Relaxed surfaces of ThMn4C4 (I4/m)

Miller indices refer to the conventional cell with roughly a = 7.8 Å, c = 3.3 Å. A slab's termination, or an adsorbate's site, needn't be the most stable one. Unless it was free, the lattice is the bulk crystal's, which may come from another functional.

A (211) slab (20 C, 20 Mn and 5 Th atoms, net moment 44.8 μB), relaxed in r2SCAN:
45
Lattice="5.9105 0 0 -1.287 7.3187 0 0 0 27.1944" pbc="T T F"
Mn 5.295 0.919 8.406
Mn 2.991 2.51 8.41
C 4.913 2.815 8.698
C 1.797 3.96 8.823
Th -0.412 5.276 8.772
C 1.367 0.971 8.917
C 3.136 6.687 9.104
Mn 0.726 2.632 9.547
Mn 2.962 0.382 9.877
Mn 2.514 5.128 10.091
Mn 4.353 2.833 10.648
C 0.98 6.096 10.812
C 4.3 4.759 10.978
Th -1.246 7.301 11.256
C 0.307 2.621 11.381
C 3.596 1.22 11.523
Mn 0.265 4.54 11.885
Mn 2.105 2.285 12.25
Mn 1.681 6.91 12.559
Mn 3.526 4.719 12.833
C 1.484 0.66 13.322
C 3.435 6.597 13.486
Th 5.053 1.928 13.597
C -0.528 4.577 13.709
C 2.711 3.196 13.872
Mn -0.618 6.455 14.361
Mn 1.226 4.264 14.635
Mn 2.09 1.571 14.944
Mn 2.643 6.635 15.31
C 0.599 2.636 15.672
C 3.888 1.235 15.814
Th 4.153 3.873 15.939
C 4.518 6.415 16.216
C 1.928 5.078 16.382
Mn -0.159 1.023 16.547
Mn 0.394 6.046 17.104
Mn 1.233 3.474 17.317
Mn 3.468 1.224 17.648
C -0.229 4.487 18.091
C 2.827 2.885 18.278
Th 3.319 5.898 18.423
C 1.11 7.214 18.371
C 5.192 1.041 18.497
Mn 1.204 1.346 18.784
Mn 4.81 2.937 18.788

A (121) slab (20 C, 20 Mn and 5 Th atoms, net moment 50.9 μB), relaxed in r2SCAN:
45
Lattice="5.9105 0 0 1.287 7.3187 0 0 0 27.381" pbc="T T F"
C 2.059 3.307 8.242
C 0.295 0.516 8.587
Mn 4.453 1.354 8.764
Th 6.42 5.305 8.813
Mn 3.297 7.024 9.001
Mn 0.971 2.221 9.187
C 5.178 3.124 9.174
Mn 3.398 3.843 9.291
C 4.976 7.266 9.949
C 2.709 5.455 10.119
C 1.18 2.375 11.136
Mn 2.929 1.405 11.183
Mn 5.248 3.251 11.171
Mn 4.237 5.877 11.332
Th 7.169 7.308 11.337
C 6.044 5 11.429
Mn 1.972 4.141 11.556
C 4.434 1.916 12.415
C 2.338 0.005 12.559
C 2.049 4.279 13.496
Mn 6.062 5.124 13.465
Mn 3.821 3.335 13.626
Th 0.858 1.928 13.691
Mn 3.805 0.521 13.755
Mn 2.852 6.05 13.916
C 6.865 6.895 13.885
C 5.288 3.851 14.822
C 3.193 1.94 14.966
Mn 6.942 7.033 15.825
Th 1.745 3.866 16.044
Mn 4.677 5.297 16.049
C 2.87 6.174 15.952
Mn 2.379 0.605 16.21
C 0.536 1.48 16.245
Mn 4.697 2.451 16.198
C 6.205 5.719 17.262
C 3.937 3.909 17.432
Mn 4.229 0.013 18.09
C 2.449 0.731 18.207
Mn 0.745 1.635 18.194
Mn 5.617 4.15 18.38
Mn 3.173 2.502 18.617
Th 2.494 5.869 18.568
C 1.421 3.339 18.794
C 5.568 0.549 19.139
